Relaxed structures from a DFT study of O at the asymmetric 33.6° grain boundary (-2 -13 5)/(-3 -3 2) (Σ33) in bcc Mo

They can include metastable forms and reference structures, such as a clean host or a free molecule. Learned potentials proposed many of the starting structures, and made any amorphous part.

A form of the boundary (Mo280O16), relaxed in r2SCAN:
296
Lattice="10.4499 0 -0.0022 0 13.3676 -0.012 4.9376 7.573 32.5388" pbc="T T T"
Mo 2.861 9.278 0.115
Mo 8.082 9.282 0.117
Mo 3.322 1.112 0.331
Mo 8.548 1.119 0.332
Mo 3.805 6.31 0.563
Mo 9.03 6.315 0.562
Mo 4.273 11.509 0.787
Mo 9.497 11.514 0.787
Mo 4.743 3.34 1.007
Mo 9.971 3.349 1.01
Mo 5.234 8.54 1.239
Mo 10.459 8.547 1.236
Mo 0.469 0.376 1.453
Mo 5.696 0.368 1.457
Mo 0.961 5.575 1.682
Mo 6.186 5.569 1.675
Mo 1.419 10.774 1.91
Mo 6.647 10.768 1.907
Mo 1.883 2.598 2.13
Mo 7.118 2.602 2.134
Mo 2.378 7.806 2.359
Mo 7.603 7.801 2.354
Mo 2.836 12.979 2.56
Mo 8.069 12.989 2.562
Mo 3.333 4.835 2.803
Mo 8.559 4.838 2.792
Mo 3.799 10.018 3.035
Mo 9.029 10.024 3.041
Mo 4.253 1.842 3.22
Mo 9.481 1.854 3.243
Mo 4.755 7.043 3.463
Mo 9.99 7.05 3.463
Mo 5.21 12.235 3.704
Mo 10.433 12.227 3.691
Mo 5.695 4.091 3.911
Mo 10.914 4.08 3.946
Mo 0.959 9.288 4.165
Mo 6.185 9.301 4.157
Mo 1.37 1.106 4.343
Mo 6.617 1.11 4.344
Mo 1.932 6.297 4.584
Mo 7.145 6.316 4.576
Mo 2.335 11.487 4.822
Mo 7.559 11.484 4.815
Mo 2.797 3.326 4.992
Mo 8.039 3.369 5.046
Mo 3.337 8.576 5.264
Mo 8.559 8.592 5.256
Mo 3.704 13.74 5.426
Mo 8.987 13.739 5.45
Mo 9.584 5.567 5.683
Mo 4.313 5.499 5.771
Mo 4.723 10.739 5.974
Mo 9.956 10.734 5.977
Mo 5.106 2.531 6.087
Mo 10.392 2.589 6.187
Mo 5.727 7.841 6.279
Mo 10.951 7.856 6.316
Mo 11.335 13.022 6.546
Mo 6.091 13.054 6.544
Mo 6.81 4.846 6.84
Mo 1.506 4.856 6.872
Mo 2.327 1.91 7.182
Mo 7.099 9.922 7.24
Mo 7.723 1.84 7.278
O 4.958 4.218 7.271
Mo 1.872 9.934 7.256
Mo 8.285 7.034 7.379
Mo 3.026 7.085 7.356
Mo 3.229 12.315 7.597
Mo 8.471 12.299 7.583
O 5.821 14.773 7.664
O 9.405 2.542 8.101
O 2.625 3.666 8.209
O 7.237 3.9 8.638
Mo 9.041 4.909 8.607
O 11 4.944 8.746
Mo 10.954 7.025 8.697
Mo 5.697 7.128 8.674
Mo 5.722 11.603 8.693
Mo 10.949 11.639 8.702
Mo 9.567 9.362 8.94
Mo 4.343 9.371 8.965
Mo 4.188 4.941 9.08
Mo 4.537 14.061 9.133
Mo 9.746 14.067 9.159
O 4.685 2.816 9.398
O 11.458 15.269 9.401
Mo 2.925 7.163 9.943
Mo 2.805 2.628 9.996
Mo 8.124 2.609 10.01
Mo 8.137 7.166 9.958
Mo 2.932 11.527 9.996
Mo 8.164 11.521 9.968
Mo 6.749 4.914 10.502
Mo 6.704 9.32 10.502
Mo 11.929 9.325 10.499
Mo 6.865 13.766 10.527
Mo 11.931 4.998 10.637
Mo 1.62 13.7 10.61
Mo 5.286 7.116 11.231
Mo 5.312 11.572 11.237
Mo 5.365 2.645 11.279
Mo 10.512 2.7 11.262
Mo 10.499 7.158 11.288
Mo 10.53 11.547 11.255
Mo 3.872 4.896 11.886
Mo 9.1 4.876 11.868
Mo 3.891 9.344 11.882
Mo 9.101 9.348 11.889
Mo 3.937 13.799 11.892
Mo 9.157 13.783 11.867
Mo 2.454 7.134 12.59
Mo 7.654 7.113 12.573
Mo 2.474 11.535 12.605
Mo 7.69 11.554 12.58
Mo 2.492 16.029 12.596
Mo 7.689 16.035 12.586
Mo 6.26 4.887 13.233
Mo 6.258 9.337 13.227
Mo 11.491 9.341 13.241
Mo 6.301 13.798 13.227
Mo 11.51 13.803 13.221
Mo 11.482 4.902 13.25
Mo 4.823 7.11 13.919
Mo 10.043 7.121 13.927
Mo 4.849 11.568 13.909
Mo 10.069 11.562 13.91
Mo 4.844 16.03 13.925
Mo 10.075 16.03 13.89
Mo 3.411 4.895 14.595
Mo 8.638 4.889 14.586
Mo 3.418 9.335 14.596
Mo 8.638 9.337 14.593
Mo 3.433 13.787 14.586
Mo 8.654 13.794 14.581
Mo 7.202 7.119 15.26
Mo 12.429 7.117 15.268
Mo 7.221 11.565 15.251
Mo 12.443 11.57 15.257
Mo 7.229 16.02 15.258
Mo 12.439 16.025 15.266
Mo 5.796 4.881 15.932
Mo 11.008 4.88 15.935
Mo 5.79 9.341 15.934
Mo 11.009 9.345 15.935
Mo 5.801 13.804 15.929
Mo 11.018 13.802 15.929
Mo 4.362 7.109 16.605
Mo 9.58 7.108 16.606
Mo 4.372 11.566 16.6
Mo 9.591 11.57 16.601
Mo 4.372 16.032 16.6
Mo 9.584 16.03 16.602
Mo 2.942 4.887 17.269
Mo 8.151 4.892 17.277
Mo 2.937 9.341 17.278
Mo 8.16 9.347 17.284
Mo 2.952 13.794 17.266
Mo 8.178 13.792 17.275
Mo 11.947 7.124 17.948
Mo 6.742 11.574 17.942
Mo 11.963 11.576 17.938
Mo 6.742 16.023 17.948
Mo 11.97 16.016 17.94
Mo 6.726 7.117 17.954
Mo 5.306 4.881 18.644
Mo 10.537 4.882 18.61
Mo 5.311 9.35 18.625
Mo 10.531 9.343 18.626
Mo 5.337 13.79 18.608
Mo 10.557 13.801 18.615
Mo 3.871 7.109 19.314
Mo 9.08 7.113 19.308
Mo 3.889 11.57 19.294
Mo 9.123 11.574 19.307
Mo 3.899 16.01 19.284
Mo 9.121 16.024 19.302
Mo 7.691 4.876 19.948
Mo 12.889 4.882 19.939
Mo 12.907 9.377 19.93
Mo 12.927 13.777 19.944
Mo 7.691 9.357 19.955
Mo 7.726 13.798 19.962
Mo 11.444 7.112 20.643
Mo 6.279 11.564 20.645
Mo 11.508 16.016 20.649
Mo 6.224 7.128 20.667
Mo 11.489 11.567 20.653
Mo 6.281 16.035 20.666
Mo 4.882 13.754 21.246
Mo 10.068 9.339 21.297
Mo 4.85 9.364 21.28
Mo 10.095 13.795 21.304
Mo 4.869 18.211 21.273
Mo 10.015 18.267 21.256
Mo 13.76 7.211 21.924
Mo 3.45 15.914 21.897
Mo 8.515 7.145 22.008
Mo 3.451 11.586 22.036
Mo 8.677 11.592 22.033
Mo 8.632 15.998 22.032
Mo 12.448 9.384 22.538
Mo 7.256 18.303 22.524
Mo 12.576 18.283 22.539
Mo 7.216 9.39 22.566
Mo 7.244 13.746 22.577
Mo 12.456 13.748 22.591
O 3.923 5.642 23.133
O 10.696 18.095 23.137
Mo 5.635 6.845 23.376
Mo 10.843 6.851 23.401
Mo 11.192 15.97 23.454
Mo 5.814 11.55 23.595
Mo 11.037 11.541 23.569
Mo 4.432 9.272 23.833
Mo 9.658 9.309 23.841
Mo 4.427 13.887 23.838
O 4.38 15.967 23.789
Mo 9.683 13.784 23.861
Mo 6.339 16.003 23.927
O 8.143 17.011 23.897
O 12.756 17.246 24.325
O 5.976 18.369 24.433
O 9.56 6.138 24.871
Mo 12.152 8.596 24.938
Mo 6.91 8.612 24.952
Mo 12.354 13.826 25.179
Mo 7.095 13.877 25.156
Mo 8.282 10.989 25.295
Mo 13.509 10.977 25.278
O 10.423 16.693 25.264
Mo 7.657 19.071 25.257
Mo 13.053 19.001 25.352
Mo 8.571 16.065 25.695
Mo 13.875 16.055 25.662
Mo 4.046 7.89 25.989
Mo 9.29 7.857 25.99
Mo 4.429 13.055 26.219
Mo 9.654 13.07 26.255
Mo 4.988 18.323 26.347
Mo 10.275 18.381 26.447
Mo 5.425 10.177 26.558
Mo 10.657 10.173 26.56
Mo 11.068 15.413 26.764
Mo 5.797 15.344 26.852
Mo 6.394 7.172 27.084
Mo 11.677 7.171 27.109
Mo 6.822 12.319 27.279
Mo 12.044 12.336 27.271
Mo 7.341 17.542 27.489
Mo 12.583 17.586 27.543
Mo 7.822 9.427 27.72
Mo 13.045 9.424 27.712
Mo 8.235 14.595 27.958
Mo 13.448 14.614 27.951
Mo 8.764 19.801 28.191
Mo 14.011 19.805 28.191
Mo 9.196 11.611 28.378
Mo 14.421 11.623 28.37
Mo 4.467 16.831 28.589
Mo 9.685 16.821 28.623
Mo 4.947 8.684 28.843
Mo 10.171 8.677 28.83
Mo 5.391 13.861 29.072
Mo 10.626 13.868 29.072
Mo 5.899 19.058 29.292
Mo 11.128 19.069 29.315
Mo 6.352 10.887 29.493
Mo 11.582 10.893 29.5
Mo 6.821 16.073 29.742
Mo 12.048 16.076 29.732
Mo 7.311 7.922 29.973
Mo 12.544 7.932 29.974
Mo 7.778 13.11 30.18
Mo 13.003 13.105 30.176
Mo 8.263 18.31 30.4
Mo 13.497 18.313 30.405
Mo 8.734 10.143 30.628
Mo 13.961 10.138 30.625
Mo 9.194 15.343 30.86
Mo 14.42 15.336 30.852
Mo 9.685 20.543 31.078
Mo 14.911 20.536 31.081
Mo 4.921 12.364 31.299
Mo 10.147 12.371 31.296
Mo 5.41 17.562 31.524
Mo 10.638 17.571 31.527
Mo 5.884 9.398 31.748
Mo 11.107 9.402 31.747
Mo 6.351 14.596 31.973
Mo 11.575 14.601 31.972
Mo 6.832 19.793 32.202
Mo 12.059 19.799 32.203
Mo 7.299 11.629 32.417
Mo 12.52 11.633 32.42

A form of the boundary (Mo280O16), relaxed in r2SCAN:
296
Lattice="10.4499 0 -0.0007 0 13.3676 -0.0105 4.8345 7.1719 32.5176" pbc="T T T"
Mo 2.851 9.276 0.11
Mo 8.075 9.275 0.114
Mo 3.323 1.114 0.328
Mo 8.553 1.117 0.338
Mo 3.806 6.314 0.561
Mo 9.03 6.313 0.569
Mo 4.268 11.504 0.776
Mo 9.493 11.504 0.789
Mo 4.752 3.345 1.009
Mo 9.975 3.348 1.007
Mo 5.23 8.536 1.236
Mo 10.453 8.538 1.244
Mo 0.467 0.368 1.446
Mo 5.696 0.367 1.455
Mo 0.963 5.575 1.685
Mo 6.191 5.57 1.687
Mo 1.416 10.765 1.906
Mo 6.643 10.765 1.911
Mo 1.894 2.604 2.113
Mo 7.124 2.608 2.141
Mo 2.378 7.799 2.36
Mo 7.605 7.8 2.366
Mo 2.832 12.983 2.55
Mo 8.062 12.994 2.562
Mo 3.348 4.841 2.81
Mo 8.571 4.843 2.814
Mo 3.79 10.016 3.026
Mo 9.022 10.025 3.037
Mo 4.259 1.845 3.211
Mo 9.491 1.864 3.241
Mo 4.755 7.05 3.475
Mo 9.987 7.064 3.488
Mo 5.202 12.229 3.681
Mo 10.421 12.231 3.687
Mo 5.701 4.1 3.924
Mo 10.937 4.107 3.921
Mo 0.946 9.278 4.172
Mo 6.181 9.291 4.157
Mo 1.382 1.087 4.312
Mo 6.629 1.12 4.344
Mo 1.937 6.292 4.593
Mo 7.136 6.317 4.601
Mo 2.323 11.469 4.81
Mo 7.561 11.49 4.833
Mo 2.809 3.311 4.972
Mo 8.057 3.393 5.057
Mo 3.325 8.565 5.271
Mo 8.556 8.564 5.3
Mo 3.698 13.716 5.408
Mo 8.974 13.743 5.445
Mo 9.592 5.587 5.739
Mo 4.293 5.52 5.8
Mo 4.701 10.73 5.942
Mo 9.926 10.734 5.968
Mo 5.101 2.506 6.087
Mo 10.427 2.59 6.129
Mo 5.707 7.848 6.299
Mo 10.966 7.844 6.374
Mo 6.027 13.028 6.51
Mo 11.318 12.991 6.549
Mo 1.544 4.781 6.898
Mo 6.794 4.899 6.898
Mo 2.369 1.855 7.155
Mo 7.641 1.906 7.211
Mo 1.855 9.987 7.214
Mo 7.095 9.969 7.193
O 4.955 4.186 7.267
Mo 2.913 7.121 7.41
Mo 8.216 7.109 7.449
Mo 3.197 12.28 7.605
Mo 8.44 12.322 7.643
O 5.786 14.696 7.698
Mo 9.182 4.158 7.993
O 2.68 3.58 8.192
Mo 10.004 14.506 8.31
O 7.269 3.628 8.547
Mo 9.419 9.324 8.482
Mo 10.78 6.654 8.65
Mo 5.599 6.989 8.653
Mo 5.66 11.512 8.692
Mo 10.846 11.587 8.732
O 10.954 4.653 8.771
O 8.05 14.057 8.848
Mo 4.295 9.273 8.91
Mo 4.171 4.83 9.072
Mo 4.493 13.963 9.128
O 4.694 2.727 9.42
O 11.501 15.207 9.381
Mo 2.814 2.521 10
Mo 8.109 6.898 9.99
Mo 2.848 6.968 9.961
Mo 8.091 11.262 9.97
Mo 2.878 11.36 9.977
Mo 8.13 2.425 10.106
Mo 6.698 9.125 10.434
Mo 11.87 9.142 10.399
Mo 6.74 4.695 10.473
Mo 12.01 13.533 10.528
Mo 6.797 13.545 10.61
Mo 11.887 4.804 10.651
Mo 5.243 6.93 11.217
Mo 5.249 11.381 11.232
Mo 10.435 15.815 11.196
Mo 10.458 6.971 11.262
Mo 10.473 11.322 11.256
Mo 5.332 15.805 11.292
Mo 3.84 9.149 11.844
Mo 3.842 4.722 11.886
Mo 9.06 4.68 11.867
Mo 9.044 9.114 11.864
Mo 3.87 13.616 11.874
Mo 9.104 13.565 11.914
Mo 2.408 6.948 12.581
Mo 7.61 6.907 12.552
Mo 7.631 11.332 12.588
Mo 2.413 11.35 12.575
Mo 2.436 15.843 12.593
Mo 7.64 15.83 12.595
Mo 6.219 4.695 13.217
Mo 11.439 4.696 13.234
Mo 6.208 9.147 13.207
Mo 11.45 9.143 13.214
Mo 11.462 13.6 13.193
Mo 6.232 13.582 13.254
Mo 4.78 6.928 13.904
Mo 10.008 6.923 13.912
Mo 10.021 11.343 13.904
Mo 4.785 11.365 13.896
Mo 4.793 15.834 13.933
Mo 10.027 15.832 13.89
Mo 3.369 4.704 14.588
Mo 8.594 4.69 14.577
Mo 3.368 9.145 14.578
Mo 8.591 9.131 14.576
Mo 3.369 13.589 14.572
Mo 8.608 13.586 14.564
Mo 7.155 6.922 15.241
Mo 7.17 11.363 15.246
Mo 12.39 11.367 15.245
Mo 12.382 6.924 15.257
Mo 7.179 15.821 15.255
Mo 12.387 15.823 15.257
Mo 5.752 4.695 15.923
Mo 10.962 4.684 15.921
Mo 5.744 9.145 15.922
Mo 10.965 9.144 15.922
Mo 5.756 13.599 15.918
Mo 10.969 13.592 15.911
Mo 4.314 6.922 16.602
Mo 9.526 6.915 16.595
Mo 4.318 11.37 16.591
Mo 9.538 11.369 16.591
Mo 4.32 15.83 16.592
Mo 9.53 15.819 16.59
Mo 2.896 4.691 17.256
Mo 8.103 4.694 17.259
Mo 2.892 9.147 17.268
Mo 8.112 9.151 17.267
Mo 2.9 13.59 17.256
Mo 8.127 13.592 17.272
Mo 6.674 6.928 17.949
Mo 11.913 6.925 17.941
Mo 6.691 11.383 17.937
Mo 11.915 11.369 17.935
Mo 6.688 15.824 17.936
Mo 11.914 15.811 17.925
Mo 5.255 4.682 18.623
Mo 10.49 4.68 18.58
Mo 10.497 9.149 18.617
Mo 5.261 9.171 18.609
Mo 5.274 13.591 18.601
Mo 10.502 13.586 18.609
Mo 3.82 6.914 19.32
Mo 9.05 6.932 19.259
Mo 3.832 11.371 19.299
Mo 9.074 11.367 19.306
Mo 3.843 15.818 19.279
Mo 9.063 15.819 19.296
Mo 7.643 4.684 19.918
Mo 12.846 4.671 19.92
Mo 7.651 9.182 19.925
Mo 12.869 9.164 19.938
Mo 12.874 13.566 19.932
Mo 7.672 13.607 19.961
Mo 6.178 6.949 20.599
Mo 11.412 6.898 20.639
Mo 6.238 11.4 20.649
Mo 6.222 15.834 20.646
Mo 11.44 15.792 20.627
Mo 11.442 11.365 20.669
Mo 9.95 4.709 21.221
Mo 10.033 9.134 21.281
Mo 4.809 9.192 21.258
Mo 4.824 13.543 21.251
Mo 10.04 13.584 21.296
Mo 4.847 18.066 21.306
Mo 8.485 6.969 21.903
Mo 3.395 15.71 21.862
Mo 3.273 6.981 21.985
Mo 8.542 15.819 22.04
Mo 3.412 11.372 22.114
Mo 8.584 11.389 22.079
Mo 7.152 18.089 22.408
Mo 12.405 9.154 22.536
Mo 7.191 9.252 22.544
Mo 7.173 13.616 22.523
Mo 12.468 17.993 22.513
Mo 12.434 13.546 22.552
O 3.781 5.307 23.132
O 10.588 17.787 23.093
Mo 10.789 6.551 23.385
Mo 11.111 15.684 23.441
Mo 10.987 11.241 23.603
O 7.232 6.457 23.665
O 4.328 15.861 23.742
Mo 4.437 8.927 23.781
Mo 9.623 9.003 23.821
Mo 9.683 13.525 23.86
Mo 4.502 13.86 23.863
Mo 5.863 11.19 24.031
O 8.013 16.886 23.966
Mo 5.278 6.009 24.203
O 12.602 16.934 24.321
Mo 6.1 16.356 24.52
O 9.496 5.818 24.815
Mo 6.843 8.192 24.87
Mo 12.086 8.234 24.908
Mo 7.066 13.405 25.064
Mo 12.37 13.393 25.103
O 10.327 16.328 25.246
Mo 8.187 10.545 25.32
Mo 13.427 10.527 25.299
Mo 7.641 18.608 25.302
Mo 12.913 18.659 25.358
Mo 8.489 15.615 25.615
Mo 13.738 15.733 25.615
Mo 3.965 7.523 25.964
Mo 9.255 7.486 26.003
Mo 4.316 12.67 26.139
Mo 9.575 12.666 26.214
Mo 4.855 17.924 26.384
Mo 10.181 18.008 26.426
Mo 5.356 9.78 26.545
Mo 10.581 9.784 26.571
Mo 10.989 14.994 26.713
Mo 5.69 14.928 26.774
Mo 6.308 6.771 27.068
Mo 11.584 6.798 27.105
Mo 11.957 11.949 27.242
Mo 6.726 11.95 27.213
Mo 7.225 17.121 27.456
Mo 12.473 17.203 27.541
Mo 7.721 9.024 27.68
Mo 12.959 9.045 27.703
Mo 8.146 14.197 27.912
Mo 13.345 14.222 27.92
Mo 8.653 19.394 28.17
Mo 13.9 19.427 28.201
Mo 14.336 11.236 28.341
Mo 9.101 11.224 28.356
Mo 4.345 16.407 28.592
Mo 9.581 16.414 28.589
Mo 4.862 8.284 28.826
Mo 10.08 8.285 28.833
Mo 5.295 13.45 29.025
Mo 10.527 13.464 29.038
Mo 5.791 18.65 29.272
Mo 11.023 18.669 29.302
Mo 6.261 10.489 29.477
Mo 11.492 10.498 29.487
Mo 6.711 15.671 29.699
Mo 11.934 15.673 29.703
Mo 7.22 7.52 29.951
Mo 12.45 7.531 29.964
Mo 7.677 12.714 30.147
Mo 12.905 12.715 30.153
Mo 8.158 17.906 30.372
Mo 13.388 17.91 30.4
Mo 8.639 9.749 30.602
Mo 13.866 9.749 30.607
Mo 9.091 14.944 30.826
Mo 14.319 14.939 30.828
Mo 9.586 20.147 31.059
Mo 14.816 20.146 31.067
Mo 4.829 11.976 31.269
Mo 10.052 11.978 31.277
Mo 5.307 17.166 31.506
Mo 10.53 17.169 31.504
Mo 5.79 9.01 31.724
Mo 11.014 9.01 31.737
Mo 6.252 14.201 31.944
Mo 11.476 14.2 31.952
Mo 6.729 19.397 32.175
Mo 11.959 19.4 32.185
Mo 7.207 11.239 32.399
Mo 12.431 11.238 32.403

A form of the boundary (Mo280O16), relaxed in r2SCAN:
296
Lattice="10.4499 0 -0.0052 0 13.3676 -0.006 4.8477 7.3467 32.5461" pbc="T T T"
Mo 2.855 9.281 0.11
Mo 8.075 9.278 0.114
Mo 3.323 1.114 0.33
Mo 8.549 1.116 0.335
Mo 3.806 6.315 0.563
Mo 9.029 6.311 0.561
Mo 4.27 11.509 0.779
Mo 9.496 11.509 0.788
Mo 4.75 3.343 1.013
Mo 9.971 3.346 1.013
Mo 5.23 8.54 1.235
Mo 10.456 8.541 1.233
Mo 0.466 0.371 1.45
Mo 5.697 0.367 1.459
Mo 0.965 5.574 1.684
Mo 6.189 5.569 1.683
Mo 1.418 10.767 1.905
Mo 6.644 10.766 1.903
Mo 1.891 2.6 2.122
Mo 7.121 2.605 2.147
Mo 2.383 7.802 2.358
Mo 7.603 7.801 2.355
Mo 2.833 12.983 2.562
Mo 8.063 12.993 2.567
Mo 3.343 4.835 2.809
Mo 8.565 4.839 2.803
Mo 3.797 10.022 3.027
Mo 9.022 10.031 3.032
Mo 4.259 1.839 3.217
Mo 9.485 1.856 3.248
Mo 4.752 7.049 3.468
Mo 9.987 7.061 3.46
Mo 5.208 12.232 3.7
Mo 10.425 12.231 3.695
Mo 5.706 4.094 3.934
Mo 10.924 4.101 3.927
Mo 6.179 9.294 4.15
Mo 0.954 9.284 4.156
Mo 1.384 1.088 4.325
Mo 6.627 1.111 4.361
Mo 1.936 6.289 4.585
Mo 7.142 6.312 4.587
Mo 2.329 11.475 4.818
Mo 7.561 11.481 4.823
Mo 2.808 3.313 4.981
Mo 8.062 3.365 5.067
Mo 3.329 8.572 5.267
Mo 8.554 8.579 5.267
Mo 3.697 13.727 5.43
Mo 8.992 13.734 5.457
Mo 9.581 5.597 5.708
Mo 4.294 5.526 5.79
Mo 4.711 10.735 5.958
Mo 9.951 10.726 5.966
Mo 5.073 2.525 6.08
Mo 10.439 2.58 6.137
Mo 5.707 7.85 6.294
Mo 10.962 7.855 6.319
Mo 6.086 13.048 6.554
Mo 11.323 12.995 6.567
Mo 1.516 4.809 6.896
Mo 6.787 4.926 6.88
Mo 2.315 1.874 7.184
Mo 1.843 9.964 7.23
Mo 7.088 9.955 7.198
Mo 7.692 1.824 7.287
O 4.949 4.209 7.27
Mo 2.95 7.095 7.386
Mo 8.223 7.167 7.393
Mo 3.206 12.293 7.605
Mo 8.476 12.289 7.629
O 5.776 14.737 7.692
Mo 9.173 4.22 7.945
O 2.639 3.62 8.206
O 7.294 3.532 8.334
Mo 9.84 14.44 8.436
Mo 10.843 6.819 8.625
Mo 5.645 7.047 8.678
Mo 5.686 11.556 8.692
Mo 10.885 11.608 8.736
O 10.91 4.788 8.774
Mo 4.318 9.311 8.958
Mo 9.553 9.285 8.972
Mo 4.192 4.879 9.095
Mo 4.491 14.014 9.128
O 4.668 2.769 9.411
O 11.447 15.248 9.425
Mo 8.166 6.938 9.944
Mo 2.789 2.58 10.005
O 8.483 4.846 9.956
Mo 2.871 7.059 9.953
Mo 2.897 11.432 9.98
Mo 8.118 11.393 9.966
Mo 8.116 2.607 10.07
Mo 6.693 9.214 10.468
Mo 11.884 9.226 10.451
Mo 6.862 13.689 10.516
Mo 6.53 4.825 10.635
Mo 12.009 13.598 10.55
Mo 11.866 4.893 10.664
Mo 5.247 7.034 11.236
Mo 5.268 11.478 11.235
Mo 10.493 15.873 11.226
Mo 10.504 7.081 11.292
Mo 10.495 11.437 11.275
Mo 5.325 15.888 11.291
Mo 3.78 4.803 11.919
Mo 9.128 4.756 11.921
Mo 3.849 9.247 11.866
Mo 9.053 9.208 11.862
Mo 3.88 13.697 11.881
Mo 9.107 13.683 11.85
Mo 2.412 7.043 12.599
Mo 7.62 7.015 12.578
Mo 2.429 11.439 12.594
Mo 7.648 11.448 12.579
Mo 2.437 15.919 12.617
Mo 7.65 15.917 12.62
Mo 6.218 4.785 13.237
Mo 6.219 9.245 13.216
Mo 11.446 9.24 13.239
Mo 6.251 13.686 13.23
Mo 11.463 13.692 13.223
Mo 11.426 4.786 13.262
Mo 4.776 7.016 13.923
Mo 10.001 7.018 13.937
Mo 10.023 11.446 13.907
Mo 4.8 11.462 13.904
Mo 4.795 15.923 13.943
Mo 10.025 15.913 13.922
Mo 3.37 4.793 14.605
Mo 8.585 4.787 14.613
Mo 3.372 9.242 14.595
Mo 8.591 9.23 14.594
Mo 3.379 13.674 14.587
Mo 8.609 13.681 14.575
Mo 7.152 7.019 15.263
Mo 12.38 7.017 15.276
Mo 7.173 11.458 15.254
Mo 12.396 11.458 15.261
Mo 7.172 15.912 15.269
Mo 12.394 15.917 15.271
Mo 5.739 4.787 15.949
Mo 10.966 4.78 15.94
Mo 5.741 9.236 15.937
Mo 10.96 9.24 15.939
Mo 5.758 13.69 15.926
Mo 10.971 13.681 15.929
Mo 4.31 7.019 16.617
Mo 9.524 7.01 16.62
Mo 4.322 11.46 16.607
Mo 9.541 11.464 16.609
Mo 4.315 15.92 16.606
Mo 9.543 15.913 16.597
Mo 2.887 4.783 17.275
Mo 8.109 4.788 17.277
Mo 2.886 9.241 17.284
Mo 8.108 9.242 17.292
Mo 2.901 13.683 17.27
Mo 8.13 13.68 17.283
Mo 6.697 15.912 17.933
Mo 11.911 15.907 17.94
Mo 6.672 7.019 17.97
Mo 11.902 7.025 17.959
Mo 6.691 11.47 17.952
Mo 11.909 11.458 17.951
Mo 5.256 4.786 18.624
Mo 10.486 4.776 18.602
Mo 10.482 9.238 18.642
Mo 5.259 9.254 18.639
Mo 5.28 13.682 18.609
Mo 10.506 13.683 18.623
Mo 3.819 7.008 19.323
Mo 9.03 7.014 19.315
Mo 3.835 11.46 19.307
Mo 9.062 11.455 19.329
Mo 3.855 15.914 19.284
Mo 9.064 15.915 19.309
Mo 7.631 4.783 19.926
Mo 12.844 4.78 19.929
Mo 12.869 13.657 19.947
Mo 7.634 9.252 19.967
Mo 12.853 9.261 19.952
Mo 7.662 13.685 19.968
Mo 6.153 15.944 20.625
Mo 11.501 15.897 20.627
Mo 6.174 7.016 20.695
Mo 11.402 7.003 20.665
Mo 6.229 11.491 20.684
Mo 11.432 11.452 20.68
Mo 4.789 4.826 21.32
Mo 9.956 4.811 21.255
Mo 10.013 9.221 21.311
Mo 4.787 9.262 21.27
Mo 4.777 13.618 21.254
Mo 10.035 13.666 21.309
Mo 3.416 15.807 21.882
Mo 8.752 15.875 21.911
Mo 8.419 7.011 22.029
Mo 13.722 7.102 21.99
Mo 3.397 11.473 22.095
Mo 8.588 11.486 22.078
Mo 7.166 18.092 22.476
Mo 12.493 18.12 22.541
Mo 7.163 9.307 22.58
Mo 12.385 9.267 22.565
Mo 12.411 13.641 22.593
Mo 7.115 13.761 22.601
O 6.798 15.854 22.59
O 3.835 5.452 23.121
O 10.614 17.931 23.135
Mo 10.791 6.686 23.418
Mo 11.089 15.821 23.451
Mo 5.729 11.415 23.574
Mo 10.964 11.389 23.587
Mo 4.397 9.092 23.81
O 4.371 15.911 23.772
Mo 9.596 9.144 23.854
Mo 9.636 13.653 23.868
Mo 4.438 13.881 23.92
Mo 5.441 6.259 24.109
O 7.988 17.167 24.211
O 12.642 17.08 24.34
Mo 6.109 16.48 24.601
O 9.505 5.962 24.854
Mo 6.806 8.411 24.917
Mo 12.076 8.407 24.941
Mo 7.059 13.532 25.153
Mo 12.332 13.605 25.16
Mo 8.193 10.745 25.348
Mo 13.439 10.735 25.316
O 10.332 16.491 25.276
Mo 7.589 18.875 25.258
Mo 12.967 18.826 25.362
Mo 8.495 15.774 25.666
Mo 13.765 15.891 25.65
Mo 3.959 7.704 25.979
Mo 9.195 7.652 25.992
Mo 4.319 12.845 26.227
Mo 9.575 12.85 26.252
Mo 4.842 18.12 26.409
Mo 10.208 18.175 26.466
Mo 5.331 9.974 26.58
Mo 10.571 9.965 26.588
Mo 5.701 15.103 26.838
Mo 10.988 15.173 26.755
Mo 6.289 6.966 27.089
Mo 11.584 6.972 27.116
Mo 6.727 12.121 27.279
Mo 11.952 12.128 27.279
Mo 7.219 17.334 27.479
Mo 12.473 17.387 27.565
Mo 7.72 9.218 27.723
Mo 12.953 9.224 27.727
Mo 8.139 14.387 27.958
Mo 13.345 14.411 27.961
Mo 8.654 19.589 28.185
Mo 13.898 19.611 28.221
Mo 9.102 11.405 28.396
Mo 14.328 11.416 28.39
Mo 4.357 16.599 28.618
Mo 9.575 16.606 28.612
Mo 10.074 8.468 28.846
Mo 4.857 8.469 28.851
Mo 5.294 13.639 29.086
Mo 10.529 13.651 29.078
Mo 5.796 18.844 29.298
Mo 11.023 18.861 29.329
Mo 6.26 10.669 29.514
Mo 11.485 10.678 29.519
Mo 6.716 15.861 29.742
Mo 11.938 15.865 29.737
Mo 7.219 7.707 29.979
Mo 12.448 7.717 29.983
Mo 7.679 12.899 30.191
Mo 12.898 12.897 30.188
Mo 8.16 18.094 30.399
Mo 13.39 18.1 30.424
Mo 8.638 9.933 30.643
Mo 13.863 9.933 30.641
Mo 9.092 15.131 30.863
Mo 14.317 15.126 30.861
Mo 9.585 20.333 31.086
Mo 14.815 20.329 31.096
Mo 4.826 12.159 31.313
Mo 10.052 12.159 31.311
Mo 5.311 17.354 31.533
Mo 10.531 17.356 31.533
Mo 5.785 9.19 31.758
Mo 11.011 9.191 31.766
Mo 6.253 14.389 31.985
Mo 11.475 14.385 31.983
Mo 6.732 19.583 32.21
Mo 11.959 19.586 32.216
Mo 7.206 11.421 32.432
Mo 12.426 11.419 32.435
